Relaxed structures from a DFT study of the Rh adatom on Si-terminated MnP-type RhSi(001)

They can include metastable forms and reference structures, such as a clean host or a free molecule. Learned potentials proposed many of the starting structures, and made any amorphous part.

The clean face (6 Rh and 6 Si atoms), relaxed in r2SCAN with the first 5 atoms held:
12
Lattice="3.0898 0 0 0 5.5444 0 0 0 24" pbc="T T F"
Si 0.772 4.525 6.5
Rh 2.317 2.784 7.429
Rh 2.317 0.011 8.035
Si 0.772 1.753 8.964
Si 2.317 3.791 9.689
Rh 0.772 5.518 10.621
Rh 0.772 2.74 11.195
Si 2.317 1.026 12.145
Si 0.772 4.493 12.847
Rh 2.317 2.788 13.786
Rh 2.317 5.543 14.325
Si 0.772 1.59 15.12

A slab (36 Rh and 36 Si atoms), relaxed in r2SCAN with the first 30 atoms held:
72
Lattice="9.2694 -5.5444 0 9.2694 5.5444 0 0 0 24" pbc="T T F"
Si 3.862 -1.019 6.5
Si 6.952 -1.019 6.5
Si 10.042 -1.019 6.5
Si 13.132 -1.019 6.5
Si 16.221 -1.019 6.5
Si 10.042 4.525 6.5
Rh 5.407 -2.761 7.429
Rh 8.497 -2.761 7.429
Rh 11.587 -2.761 7.429
Rh 5.407 2.784 7.429
Rh 8.497 2.784 7.429
Rh 11.587 2.784 7.429
Rh 2.317 0.012 8.035
Rh 5.407 0.011 8.035
Rh 8.497 0.011 8.035
Rh 11.587 0.012 8.035
Rh 14.677 0.012 8.035
Rh 17.766 0.011 8.035
Si 6.952 -3.791 8.964
Si 10.042 -3.791 8.964
Si 3.862 1.753 8.964
Si 6.952 1.753 8.964
Si 10.042 1.753 8.964
Si 13.132 1.753 8.964
Si 5.407 -1.753 9.689
Si 8.497 -1.753 9.689
Si 11.587 -1.753 9.689
Si 14.677 -1.753 9.689
Si 8.497 3.791 9.689
Si 11.587 3.791 9.689
Rh 0.772 -0.026 10.621
Rh 3.862 -0.027 10.621
Rh 6.952 -0.026 10.621
Rh 10.042 -0.027 10.621
Rh 13.132 -0.027 10.621
Rh 16.221 -0.027 10.621
Rh 6.952 -2.804 11.195
Rh 10.042 -2.804 11.195
Rh 13.132 -2.804 11.195
Rh 6.952 2.74 11.195
Rh 10.042 2.74 11.195
Rh 13.132 2.74 11.195
Si 8.497 -4.519 12.147
Si 2.317 1.026 12.147
Si 5.407 1.026 12.147
Si 8.497 1.026 12.147
Si 11.587 1.026 12.147
Si 14.677 1.026 12.147
Si 3.862 -1.052 12.848
Si 6.952 -1.052 12.848
Si 10.042 -1.052 12.848
Si 13.132 -1.052 12.848
Si 16.221 -1.052 12.848
Si 10.042 4.493 12.848
Rh 5.407 -2.757 13.786
Rh 8.497 -2.757 13.786
Rh 11.587 -2.757 13.786
Rh 5.407 2.787 13.786
Rh 8.497 2.787 13.786
Rh 11.587 2.788 13.786
Rh 2.317 -0.001 14.325
Rh 5.407 -0.001 14.325
Rh 8.497 -0.001 14.325
Rh 11.587 -0.001 14.325
Rh 14.677 -0.001 14.325
Rh 17.766 -0.001 14.325
Si 6.952 -3.954 15.122
Si 10.042 -3.954 15.122
Si 3.862 1.59 15.122
Si 6.952 1.59 15.122
Si 10.042 1.59 15.122
Si 13.132 1.59 15.122

A slab (37 Rh and 36 Si atoms), relaxed in r2SCAN with the first 30 atoms held:
73
Lattice="9.2694 -5.5444 0 9.2694 5.5444 0 0 0 24" pbc="T T F"
Si 3.862 -1.019 6.5
Si 6.952 -1.019 6.5
Si 10.042 -1.019 6.5
Si 13.132 -1.019 6.5
Si 16.221 -1.019 6.5
Si 10.042 4.525 6.5
Rh 5.407 -2.761 7.429
Rh 8.497 -2.761 7.429
Rh 11.587 -2.761 7.429
Rh 5.407 2.784 7.429
Rh 8.497 2.784 7.429
Rh 11.587 2.784 7.429
Rh 2.317 0.012 8.035
Rh 5.407 0.011 8.035
Rh 8.497 0.011 8.035
Rh 11.587 0.012 8.035
Rh 14.677 0.012 8.035
Rh 17.766 0.011 8.035
Si 6.952 -3.791 8.964
Si 10.042 -3.791 8.964
Si 3.862 1.753 8.964
Si 6.952 1.753 8.964
Si 10.042 1.753 8.964
Si 13.132 1.753 8.964
Si 5.407 -1.753 9.689
Si 8.497 -1.753 9.689
Si 11.587 -1.753 9.689
Si 14.677 -1.753 9.689
Si 8.497 3.791 9.689
Si 11.587 3.791 9.689
Rh 0.76 -0.03 10.63
Rh 3.889 -0.031 10.601
Rh 10.015 -0.024 10.608
Rh 13.151 -0.023 10.602
Rh 6.961 -0.007 10.675
Rh 16.22 -0.017 10.685
Rh 10.003 -2.812 11.148
Rh 6.962 -2.797 11.207
Rh 13.122 -2.795 11.17
Rh 13.152 2.743 11.179
Rh 10.056 2.752 11.169
Rh 6.95 2.766 11.286
Si 2.35 1.035 12.101
Si 11.581 1.051 12.081
Si 8.486 -4.564 12.203
Si 14.687 0.99 12.182
Si 5.382 1.05 12.154
Si 8.516 1.073 12.159
Si 9.966 -1.062 12.795
Si 3.91 -1.045 12.841
Si 13.033 -1.026 12.757
Si 10.172 4.502 12.814
Si 7.012 -1.088 12.932
Si 16.163 -1.197 13.209
Rh 11.416 -2.701 13.627
Rh 11.708 2.789 13.709
Rh 5.379 -2.828 13.82
Rh 8.472 -2.782 13.826
Rh 5.065 2.791 13.845
Rh 8.835 2.796 13.819
Rh 5.483 -0.008 14.236
Rh 2.344 0.067 14.223
Rh 11.504 0.029 14.3
Rh 17.989 -0.023 14.366
Rh 8.638 0.064 14.367
Rh 14.351 -0.035 14.481
Si 6.946 1.82 14.691
Si 16.209 1.327 14.887
Si 10.165 -3.899 15.296
Si 10.182 1.677 15.334
Si 13.009 1.734 15.267
Si 12.79 -1.823 15.407
Rh 10.557 -1.83 16.035

A slab (37 Rh and 36 Si atoms), relaxed in r2SCAN with the first 30 atoms held:
73
Lattice="9.2694 -5.5444 0 9.2694 5.5444 0 0 0 24" pbc="T T F"
Si 3.862 -1.019 6.5
Si 6.952 -1.019 6.5
Si 10.042 -1.019 6.5
Si 13.132 -1.019 6.5
Si 16.221 -1.019 6.5
Si 10.042 4.525 6.5
Rh 5.407 -2.761 7.429
Rh 8.497 -2.761 7.429
Rh 11.587 -2.761 7.429
Rh 5.407 2.784 7.429
Rh 8.497 2.784 7.429
Rh 11.587 2.784 7.429
Rh 2.317 0.012 8.035
Rh 5.407 0.011 8.035
Rh 8.497 0.011 8.035
Rh 11.587 0.012 8.035
Rh 14.677 0.012 8.035
Rh 17.766 0.011 8.035
Si 6.952 -3.791 8.964
Si 10.042 -3.791 8.964
Si 3.862 1.753 8.964
Si 6.952 1.753 8.964
Si 10.042 1.753 8.964
Si 13.132 1.753 8.964
Si 5.407 -1.753 9.689
Si 8.497 -1.753 9.689
Si 11.587 -1.753 9.689
Si 14.677 -1.753 9.689
Si 8.497 3.791 9.689
Si 11.587 3.791 9.689
Rh 0.788 -0.031 10.607
Rh 6.923 -0.032 10.634
Rh 10.034 -0.025 10.591
Rh 16.238 -0.029 10.619
Rh 3.881 -0.018 10.659
Rh 13.128 -0.018 10.682
Rh 6.943 -2.814 11.194
Rh 10.021 -2.799 11.174
Rh 13.135 -2.777 11.249
Rh 6.954 2.745 11.179
Rh 10.055 2.743 11.185
Rh 13.142 2.742 11.197
Si 8.537 -4.481 12.14
Si 2.311 1.037 12.133
Si 8.471 1.049 12.11
Si 11.578 1.024 12.149
Si 14.69 0.991 12.171
Si 5.411 1.066 12.174
Si 9.906 -1.015 12.737
Si 16.355 -1.039 12.805
Si 10.098 4.494 12.844
Si 3.907 -1.107 12.91
Si 6.903 -1.086 12.872
Si 13.063 -1.107 13.063
Rh 11.338 -2.711 13.71
Rh 8.588 2.785 13.732
Rh 5.382 -2.825 13.821
Rh 8.377 -2.703 13.825
Rh 11.566 2.745 13.806
Rh 5.683 2.833 13.807
Rh 2.414 0.016 14.237
Rh 17.822 0.05 14.225
Rh 5.448 0.071 14.349
Rh 8.431 0.03 14.363
Rh 11.243 0.042 14.391
Rh 14.897 -0.048 14.353
Si 13.122 1.292 15.003
Si 3.841 1.756 14.982
Si 7.014 -3.952 15.21
Si 9.933 -1.755 15.334
Si 7.02 1.671 15.265
Si 9.951 1.8 15.299
Rh 13.029 -1.61 15.516

A slab (37 Rh and 36 Si atoms), relaxed in r2SCAN with the first 30 atoms held:
73
Lattice="9.2694 -5.5444 0 9.2694 5.5444 0 0 0 24" pbc="T T F"
Si 3.862 -1.019 6.5
Si 6.952 -1.019 6.5
Si 10.042 -1.019 6.5
Si 13.132 -1.019 6.5
Si 16.221 -1.019 6.5
Si 10.042 4.525 6.5
Rh 5.407 -2.761 7.429
Rh 8.497 -2.761 7.429
Rh 11.587 -2.761 7.429
Rh 5.407 2.784 7.429
Rh 8.497 2.784 7.429
Rh 11.587 2.784 7.429
Rh 2.317 0.012 8.035
Rh 5.407 0.011 8.035
Rh 8.497 0.011 8.035
Rh 11.587 0.012 8.035
Rh 14.677 0.012 8.035
Rh 17.766 0.011 8.035
Si 6.952 -3.791 8.964
Si 10.042 -3.791 8.964
Si 3.862 1.753 8.964
Si 6.952 1.753 8.964
Si 10.042 1.753 8.964
Si 13.132 1.753 8.964
Si 5.407 -1.753 9.689
Si 8.497 -1.753 9.689
Si 11.587 -1.753 9.689
Si 14.677 -1.753 9.689
Si 8.497 3.791 9.689
Si 11.587 3.791 9.689
Rh 0.788 -0.026 10.648
Rh 3.842 -0.04 10.601
Rh 6.963 -0.033 10.616
Rh 13.125 -0.007 10.629
Rh 16.256 -0.03 10.638
Rh 10.003 -0.025 10.669
Rh 6.993 -2.808 11.164
Rh 10.066 -2.797 11.206
Rh 13.115 -2.789 11.17
Rh 6.941 2.742 11.178
Rh 10.003 2.747 11.181
Rh 13.131 2.721 11.225
Si 5.373 0.999 12.11
Si 11.535 1.027 12.143
Si 14.724 1.029 12.131
Si 8.522 -4.515 12.176
Si 2.358 1.019 12.185
Si 8.468 1.049 12.207
Si 6.996 -1.051 12.797
Si 13.145 -0.999 12.794
Si 3.846 -1.203 12.894
Si 16.188 -1.045 12.888
Si 10.021 4.51 12.873
Si 10.072 -1.033 12.968
Rh 5.395 2.84 13.644
Rh 5.746 -2.787 13.75
Rh 8.641 -2.788 13.813
Rh 11.63 -2.715 13.819
Rh 11.26 2.739 13.763
Rh 8.305 2.74 13.886
Rh 5.362 -0.054 14.187
Rh 2.412 -0.022 14.286
Rh 17.798 -0.036 14.35
Rh 8.327 -0.017 14.382
Rh 11.693 0.042 14.441
Rh 14.644 0.062 14.428
Si 13.148 1.954 14.723
Si 10.171 -3.998 15.132
Si 9.899 1.514 15.132
Si 7.08 -3.955 15.212
Si 13.208 -1.658 15.336
Si 6.642 1.636 15.278
Rh 4.33 1.762 15.896

A slab (37 Rh and 36 Si atoms), relaxed in r2SCAN with the first 30 atoms held:
73
Lattice="9.2694 -5.5444 0 9.2694 5.5444 0 0 0 24" pbc="T T F"
Si 3.862 -1.019 6.5
Si 6.952 -1.019 6.5
Si 10.042 -1.019 6.5
Si 13.132 -1.019 6.5
Si 16.221 -1.019 6.5
Si 10.042 4.525 6.5
Rh 5.407 -2.761 7.429
Rh 8.497 -2.761 7.429
Rh 11.587 -2.761 7.429
Rh 5.407 2.784 7.429
Rh 8.497 2.784 7.429
Rh 11.587 2.784 7.429
Rh 2.317 0.012 8.035
Rh 5.407 0.011 8.035
Rh 8.497 0.011 8.035
Rh 11.587 0.012 8.035
Rh 14.677 0.012 8.035
Rh 17.766 0.011 8.035
Si 6.952 -3.791 8.964
Si 10.042 -3.791 8.964
Si 3.862 1.753 8.964
Si 6.952 1.753 8.964
Si 10.042 1.753 8.964
Si 13.132 1.753 8.964
Si 5.407 -1.753 9.689
Si 8.497 -1.753 9.689
Si 11.587 -1.753 9.689
Si 14.677 -1.753 9.689
Si 8.497 3.791 9.689
Si 11.587 3.791 9.689
Rh 3.829 -0.034 10.62
Rh 6.94 -0.033 10.598
Rh 13.144 -0.033 10.598
Rh 16.255 -0.034 10.62
Rh 0.773 -0.008 10.669
Rh 10.042 -0.008 10.676
Rh 6.936 -2.809 11.171
Rh 13.148 -2.809 11.171
Rh 6.963 2.732 11.183
Rh 10.042 2.749 11.207
Rh 13.12 2.732 11.183
Rh 10.042 -2.763 11.252
Si 5.383 1.035 12.119
Si 14.701 1.034 12.119
Si 8.501 -4.479 12.168
Si 8.479 1.012 12.156
Si 11.604 1.012 12.156
Si 2.313 1.065 12.168
Si 3.79 -1.073 12.844
Si 6.815 -1.052 12.769
Si 13.269 -1.051 12.769
Si 16.294 -1.073 12.844
Si 10.042 4.449 12.937
Si 10.042 -1.069 13.039
Rh 5.308 -2.756 13.754
Rh 8.212 -2.706 13.775
Rh 11.872 -2.706 13.775
Rh 8.48 2.742 13.823
Rh 11.603 2.742 13.823
Rh 5.506 2.788 13.754
Rh 5.326 0.013 14.291
Rh 8.203 -0.001 14.338
Rh 11.88 -0.001 14.338
Rh 14.758 0.013 14.291
Rh 2.32 0.071 14.347
Rh 17.764 0.071 14.347
Si 10.042 -3.779 15.012
Si 10.042 1.279 14.974
Si 6.869 -3.9 15.227
Si 3.946 1.644 15.227
Si 6.849 1.645 15.264
Si 13.235 1.644 15.264
Rh 10.042 -1.568 15.457

A slab (37 Rh and 36 Si atoms), relaxed in r2SCAN with the first 30 atoms held:
73
Lattice="9.2694 -5.5444 0 9.2694 5.5444 0 0 0 24" pbc="T T F"
Si 3.862 -1.019 6.5
Si 6.952 -1.019 6.5
Si 10.042 -1.019 6.5
Si 13.132 -1.019 6.5
Si 16.221 -1.019 6.5
Si 10.042 4.525 6.5
Rh 5.407 -2.761 7.429
Rh 8.497 -2.761 7.429
Rh 11.587 -2.761 7.429
Rh 5.407 2.784 7.429
Rh 8.497 2.784 7.429
Rh 11.587 2.784 7.429
Rh 2.317 0.012 8.035
Rh 5.407 0.011 8.035
Rh 8.497 0.011 8.035
Rh 11.587 0.012 8.035
Rh 14.677 0.012 8.035
Rh 17.766 0.011 8.035
Si 6.952 -3.791 8.964
Si 10.042 -3.791 8.964
Si 3.862 1.753 8.964
Si 6.952 1.753 8.964
Si 10.042 1.753 8.964
Si 13.132 1.753 8.964
Si 5.407 -1.753 9.689
Si 8.497 -1.753 9.689
Si 11.587 -1.753 9.689
Si 14.677 -1.753 9.689
Si 8.497 3.791 9.689
Si 11.587 3.791 9.689
Rh 0.788 -0.027 10.633
Rh 3.862 -0.027 10.611
Rh 6.936 -0.027 10.634
Rh 10.024 -0.031 10.618
Rh 13.132 -0.019 10.604
Rh 16.238 -0.031 10.62
Rh 6.956 -2.805 11.194
Rh 10.054 -2.808 11.203
Rh 13.131 -2.791 11.203
Rh 6.941 2.736 11.204
Rh 10.038 2.739 11.194
Rh 13.131 2.741 11.199
Si 11.566 1.029 12.132
Si 14.696 1.03 12.133
Si 8.506 -4.528 12.15
Si 2.346 1.042 12.159
Si 5.379 1.042 12.16
Si 8.489 1.017 12.151
Si 3.862 -1.067 12.842
Si 13.131 -0.996 12.784
Si 6.94 -1.063 12.861
Si 10.059 -1.067 12.864
Si 16.205 -1.067 12.867
Si 10.055 4.482 12.86
Rh 5.422 -2.783 13.803
Rh 8.493 -2.761 13.781
Rh 11.602 -2.715 13.84
Rh 5.392 2.83 13.839
Rh 8.503 2.783 13.783
Rh 11.571 2.762 13.802
Rh 2.308 -0.009 14.243
Rh 5.417 -0.009 14.243
Rh 8.482 0 14.327
Rh 11.562 0.002 14.334
Rh 14.699 0.003 14.336
Rh 17.784 -0.001 14.327
Si 10.08 -3.956 15.092
Si 6.914 1.588 15.089
Si 6.98 -3.942 15.157
Si 10.016 1.603 15.161
Si 13.131 1.689 15.19
Si 13.131 -1.633 15.322
Rh 13.117 0.111 16.752

A slab (37 Rh and 36 Si atoms), relaxed in r2SCAN with the first 30 atoms held:
73
Lattice="9.2694 -5.5444 0 9.2694 5.5444 0 0 0 24" pbc="T T F"
Si 3.862 -1.019 6.5
Si 6.952 -1.019 6.5
Si 10.042 -1.019 6.5
Si 13.132 -1.019 6.5
Si 16.221 -1.019 6.5
Si 10.042 4.525 6.5
Rh 5.407 -2.761 7.429
Rh 8.497 -2.761 7.429
Rh 11.587 -2.761 7.429
Rh 5.407 2.784 7.429
Rh 8.497 2.784 7.429
Rh 11.587 2.784 7.429
Rh 2.317 0.012 8.035
Rh 5.407 0.011 8.035
Rh 8.497 0.011 8.035
Rh 11.587 0.012 8.035
Rh 14.677 0.012 8.035
Rh 17.766 0.011 8.035
Si 6.952 -3.791 8.964
Si 10.042 -3.791 8.964
Si 3.862 1.753 8.964
Si 6.952 1.753 8.964
Si 10.042 1.753 8.964
Si 13.132 1.753 8.964
Si 5.407 -1.753 9.689
Si 8.497 -1.753 9.689
Si 11.587 -1.753 9.689
Si 14.677 -1.753 9.689
Si 8.497 3.791 9.689
Si 11.587 3.791 9.689
Rh 3.836 -0.033 10.621
Rh 6.946 -0.03 10.617
Rh 13.123 -0.003 10.627
Rh 16.248 -0.031 10.614
Rh 0.794 -0.022 10.655
Rh 10.027 -0.029 10.654
Rh 6.994 -2.801 11.161
Rh 10.07 -2.801 11.212
Rh 13.115 -2.789 11.186
Rh 6.943 2.73 11.161
Rh 10.009 2.747 11.175
Rh 13.13 2.744 11.243
Si 5.359 0.992 12.134
Si 11.548 1.029 12.142
Si 14.716 1.046 12.103
Si 8.508 -4.507 12.16
Si 2.357 1.02 12.217
Si 8.487 1.022 12.176
Si 16.189 -1.069 12.818
Si 6.991 -1.034 12.803
Si 13.136 -1.006 12.805
Si 9.963 4.492 12.868
Si 3.866 -1.172 12.984
Si 10.091 -1.051 12.958
Rh 5.734 -2.784 13.741
Rh 5.389 2.833 13.658
Rh 8.6 -2.776 13.791
Rh 11.265 2.725 13.771
Rh 8.339 2.76 13.803
Rh 11.634 -2.717 13.883
Rh 5.474 -0.007 14.227
Rh 2.253 -0.069 14.274
Rh 8.393 -0.013 14.363
Rh 11.701 0.022 14.445
Rh 14.727 0.049 14.356
Rh 17.688 -0.037 14.366
Si 13.157 1.911 14.698
Si 10.074 -3.99 15.094
Si 9.903 1.536 15.165
Si 7.058 -3.913 15.277
Si 6.822 1.646 15.282
Si 13.274 -1.731 15.373
Rh 6.205 3.638 16.101

A slab (37 Rh and 36 Si atoms), relaxed in r2SCAN with the first 30 atoms held:
73
Lattice="9.2694 -5.5444 0 9.2694 5.5444 0 0 0 24" pbc="T T F"
Si 3.862 -1.019 6.5
Si 6.952 -1.019 6.5
Si 10.042 -1.019 6.5
Si 13.132 -1.019 6.5
Si 16.221 -1.019 6.5
Si 10.042 4.525 6.5
Rh 5.407 -2.761 7.429
Rh 8.497 -2.761 7.429
Rh 11.587 -2.761 7.429
Rh 5.407 2.784 7.429
Rh 8.497 2.784 7.429
Rh 11.587 2.784 7.429
Rh 2.317 0.012 8.035
Rh 5.407 0.011 8.035
Rh 8.497 0.011 8.035
Rh 11.587 0.012 8.035
Rh 14.677 0.012 8.035
Rh 17.766 0.011 8.035
Si 6.952 -3.791 8.964
Si 10.042 -3.791 8.964
Si 3.862 1.753 8.964
Si 6.952 1.753 8.964
Si 10.042 1.753 8.964
Si 13.132 1.753 8.964
Si 5.407 -1.753 9.689
Si 8.497 -1.753 9.689
Si 11.587 -1.753 9.689
Si 14.677 -1.753 9.689
Si 8.497 3.791 9.689
Si 11.587 3.791 9.689
Rh 0.753 -0.035 10.61
Rh 3.889 -0.035 10.607
Rh 10.025 -0.024 10.619
Rh 13.144 -0.026 10.621
Rh 6.956 -0.004 10.678
Rh 16.224 -0.014 10.691
Rh 10.005 -2.804 11.149
Rh 13.111 -2.797 11.146
Rh 6.941 -2.788 11.209
Rh 10.079 2.743 11.167
Rh 13.148 2.732 11.177
Rh 6.968 2.775 11.277
Si 2.326 1.013 12.081
Si 11.581 1.025 12.128
Si 5.386 1.069 12.132
Si 8.521 1.07 12.149
Si 8.501 -4.535 12.183
Si 14.682 0.995 12.194
Si 3.903 -1.071 12.833
Si 9.988 -1.037 12.825
Si 13.002 -1.036 12.788
Si 10.188 4.498 12.797
Si 6.93 -1.054 12.964
Si 16.259 -1.138 13.155
Rh 11.447 -2.74 13.571
Rh 11.728 2.755 13.731
Rh 5.38 -2.783 13.83
Rh 8.483 -2.75 13.802
Rh 5.06 2.816 13.777
Rh 8.872 2.822 13.806
Rh 2.397 0.042 14.291
Rh 5.306 0.117 14.306
Rh 8.545 0.096 14.329
Rh 11.541 -0.053 14.412
Rh 14.467 -0.027 14.379
Rh 18.065 0.049 14.366
Si 6.951 1.888 14.571
Si 16.241 1.362 14.841
Si 10.186 -3.785 15.312
Si 10.218 1.638 15.267
Si 13.028 1.608 15.261
Si 3.642 1.783 15.326
Rh 11.534 -2.221 16.201

A slab (37 Rh and 36 Si atoms), relaxed in r2SCAN with the first 30 atoms held:
73
Lattice="9.2694 -5.5444 0 9.2694 5.5444 0 0 0 24" pbc="T T F"
Si 3.862 -1.019 6.5
Si 6.952 -1.019 6.5
Si 10.042 -1.019 6.5
Si 13.132 -1.019 6.5
Si 16.221 -1.019 6.5
Si 10.042 4.525 6.5
Rh 5.407 -2.761 7.429
Rh 8.497 -2.761 7.429
Rh 11.587 -2.761 7.429
Rh 5.407 2.784 7.429
Rh 8.497 2.784 7.429
Rh 11.587 2.784 7.429
Rh 2.317 0.012 8.035
Rh 5.407 0.011 8.035
Rh 8.497 0.011 8.035
Rh 11.587 0.012 8.035
Rh 14.677 0.012 8.035
Rh 17.766 0.011 8.035
Si 6.952 -3.791 8.964
Si 10.042 -3.791 8.964
Si 3.862 1.753 8.964
Si 6.952 1.753 8.964
Si 10.042 1.753 8.964
Si 13.132 1.753 8.964
Si 5.407 -1.753 9.689
Si 8.497 -1.753 9.689
Si 11.587 -1.753 9.689
Si 14.677 -1.753 9.689
Si 8.497 3.791 9.689
Si 11.587 3.791 9.689
Rh 0.766 -0.024 10.617
Rh 3.853 -0.036 10.646
Rh 9.992 -0.027 10.573
Rh 13.194 -0.037 10.573
Rh 6.947 -0.024 10.668
Rh 16.226 -0.011 10.675
Rh 10.074 -2.794 11.174
Rh 13.149 -2.831 11.183
Rh 6.946 2.743 11.202
Rh 9.997 2.745 11.173
Rh 13.13 2.746 11.18
Rh 6.954 -2.786 11.29
Si 11.596 1.041 12.007
Si 8.535 -4.477 12.152
Si 5.423 0.947 12.194
Si 8.475 1.006 12.178
Si 2.288 1.065 12.167
Si 14.649 1.085 12.166
Si 10.128 -1.01 12.725
Si 3.723 -1.062 12.849
Si 13.206 -1.085 12.785
Si 16.179 -1.082 12.926
Si 9.994 4.508 12.85
Si 7.005 -1.272 13.231
Rh 11.431 2.78 13.673
Rh 8.877 -2.707 13.833
Rh 11.777 -2.703 13.825
Rh 5.44 2.732 13.787
Rh 8.498 2.757 13.846
Rh 4.986 -2.78 13.928
Rh 11.7 0.028 14.125
Rh 17.689 0.037 14.231
Rh 2.283 0.053 14.258
Rh 14.589 0.083 14.301
Rh 5.245 -0.066 14.368
Rh 8.794 0.026 14.435
Si 6.967 -3.645 14.661
Si 6.956 1.375 14.925
Si 3.818 1.601 15.212
Si 10.115 1.855 15.327
Si 10.38 -1.566 15.411
Si 12.778 1.663 15.468
Rh 11.108 0.4 16.664

A slab (37 Rh and 36 Si atoms), relaxed in r2SCAN with the first 30 atoms held:
73
Lattice="9.2694 -5.5444 0 9.2694 5.5444 0 0 0 24" pbc="T T F"
Si 3.862 -1.019 6.5
Si 6.952 -1.019 6.5
Si 10.042 -1.019 6.5
Si 13.132 -1.019 6.5
Si 16.221 -1.019 6.5
Si 10.042 4.525 6.5
Rh 5.407 -2.761 7.429
Rh 8.497 -2.761 7.429
Rh 11.587 -2.761 7.429
Rh 5.407 2.784 7.429
Rh 8.497 2.784 7.429
Rh 11.587 2.784 7.429
Rh 2.317 0.012 8.035
Rh 5.407 0.011 8.035
Rh 8.497 0.011 8.035
Rh 11.587 0.012 8.035
Rh 14.677 0.012 8.035
Rh 17.766 0.011 8.035
Si 6.952 -3.791 8.964
Si 10.042 -3.791 8.964
Si 3.862 1.753 8.964
Si 6.952 1.753 8.964
Si 10.042 1.753 8.964
Si 13.132 1.753 8.964
Si 5.407 -1.753 9.689
Si 8.497 -1.753 9.689
Si 11.587 -1.753 9.689
Si 14.677 -1.753 9.689
Si 8.497 3.791 9.689
Si 11.587 3.791 9.689
Rh 0.781 -0.036 10.646
Rh 3.869 -0.024 10.617
Rh 9.979 -0.037 10.573
Rh 13.181 -0.027 10.573
Rh 6.948 -0.011 10.675
Rh 16.227 -0.024 10.668
Rh 6.958 -2.802 11.202
Rh 10.025 -2.831 11.183
Rh 13.099 -2.794 11.174
Rh 10.044 2.747 11.18
Rh 13.177 2.745 11.173
Rh 6.95 2.758 11.29
Si 11.577 1.041 12.007
Si 8.481 -4.598 12.194
Si 14.698 1.006 12.178
Si 2.347 1.065 12.166
Si 5.369 1.068 12.152
Si 8.524 1.085 12.166
Si 13.045 -1.01 12.725
Si 9.966 -1.085 12.786
Si 10.182 4.482 12.849
Si 6.995 -1.082 12.926
Si 3.911 -1.037 12.85
Si 16.168 -1.271 13.232
Rh 11.743 2.78 13.673
Rh 5.405 -2.787 13.846
Rh 8.464 -2.813 13.788
Rh 11.396 -2.702 13.824
Rh 5.027 2.838 13.833
Rh 8.917 2.765 13.928
Rh 11.474 0.028 14.124
Rh 5.484 0.038 14.231
Rh 2.352 0.054 14.258
Rh 8.584 0.083 14.3
Rh 17.93 -0.066 14.368
Rh 14.377 0.027 14.435
Si 6.937 1.901 14.66
Si 16.217 1.373 14.922
Si 10.087 -3.943 15.212
Si 13.057 1.856 15.328
Si 12.792 -1.566 15.412
Si 10.395 1.664 15.468
Rh 12.065 0.4 16.663

A slab (37 Rh and 36 Si atoms), relaxed in r2SCAN with the first 30 atoms held:
73
Lattice="9.2694 -5.5444 0 9.2694 5.5444 0 0 0 24" pbc="T T F"
Si 3.862 -1.019 6.5
Si 6.952 -1.019 6.5
Si 10.042 -1.019 6.5
Si 13.132 -1.019 6.5
Si 16.221 -1.019 6.5
Si 10.042 4.525 6.5
Rh 5.407 -2.761 7.429
Rh 8.497 -2.761 7.429
Rh 11.587 -2.761 7.429
Rh 5.407 2.784 7.429
Rh 8.497 2.784 7.429
Rh 11.587 2.784 7.429
Rh 2.317 0.012 8.035
Rh 5.407 0.011 8.035
Rh 8.497 0.011 8.035
Rh 11.587 0.012 8.035
Rh 14.677 0.012 8.035
Rh 17.766 0.011 8.035
Si 6.952 -3.791 8.964
Si 10.042 -3.791 8.964
Si 3.862 1.753 8.964
Si 6.952 1.753 8.964
Si 10.042 1.753 8.964
Si 13.132 1.753 8.964
Si 5.407 -1.753 9.689
Si 8.497 -1.753 9.689
Si 11.587 -1.753 9.689
Si 14.677 -1.753 9.689
Si 8.497 3.791 9.689
Si 11.587 3.791 9.689
Rh 0.736 -0.031 10.598
Rh 3.873 -0.033 10.613
Rh 10.034 -0.024 10.592
Rh 13.161 -0.03 10.615
Rh 6.949 -0.003 10.687
Rh 16.226 -0.017 10.686
Rh 6.958 -2.786 11.225
Rh 10.006 -2.804 11.176
Rh 13.114 -2.809 11.155
Rh 10.069 2.749 11.166
Rh 13.161 2.735 11.171
Rh 6.941 2.762 11.27
Si 2.29 1.012 12.097
Si 8.523 1.047 12.133
Si 11.597 1.045 12.089
Si 8.498 -4.513 12.206
Si 5.378 1.044 12.163
Si 14.691 1.004 12.194
Si 3.899 -1.06 12.823
Si 13.031 -1.064 12.785
Si 10.023 -1.025 12.771
Si 10.113 4.514 12.802
Si 6.981 -1.036 13
Si 16.191 -1.175 13.089
Rh 11.483 -2.731 13.645
Rh 11.721 2.771 13.716
Rh 5.375 -2.777 13.817
Rh 5.073 2.791 13.827
Rh 8.821 2.755 13.777
Rh 8.476 -2.708 13.886
Rh 2.398 0 14.205
Rh 17.834 -0.052 14.271
Rh 11.581 0.013 14.333
Rh 5.313 0.071 14.34
Rh 14.48 -0.034 14.399
Rh 8.696 0.055 14.414
Si 6.948 1.781 14.634
Si 6.953 -4.085 14.967
Si 3.637 1.624 15.336
Si 13.077 1.649 15.266
Si 10.254 1.748 15.271
Si 10.138 -1.803 15.393
Rh 12.376 -1.884 16.06
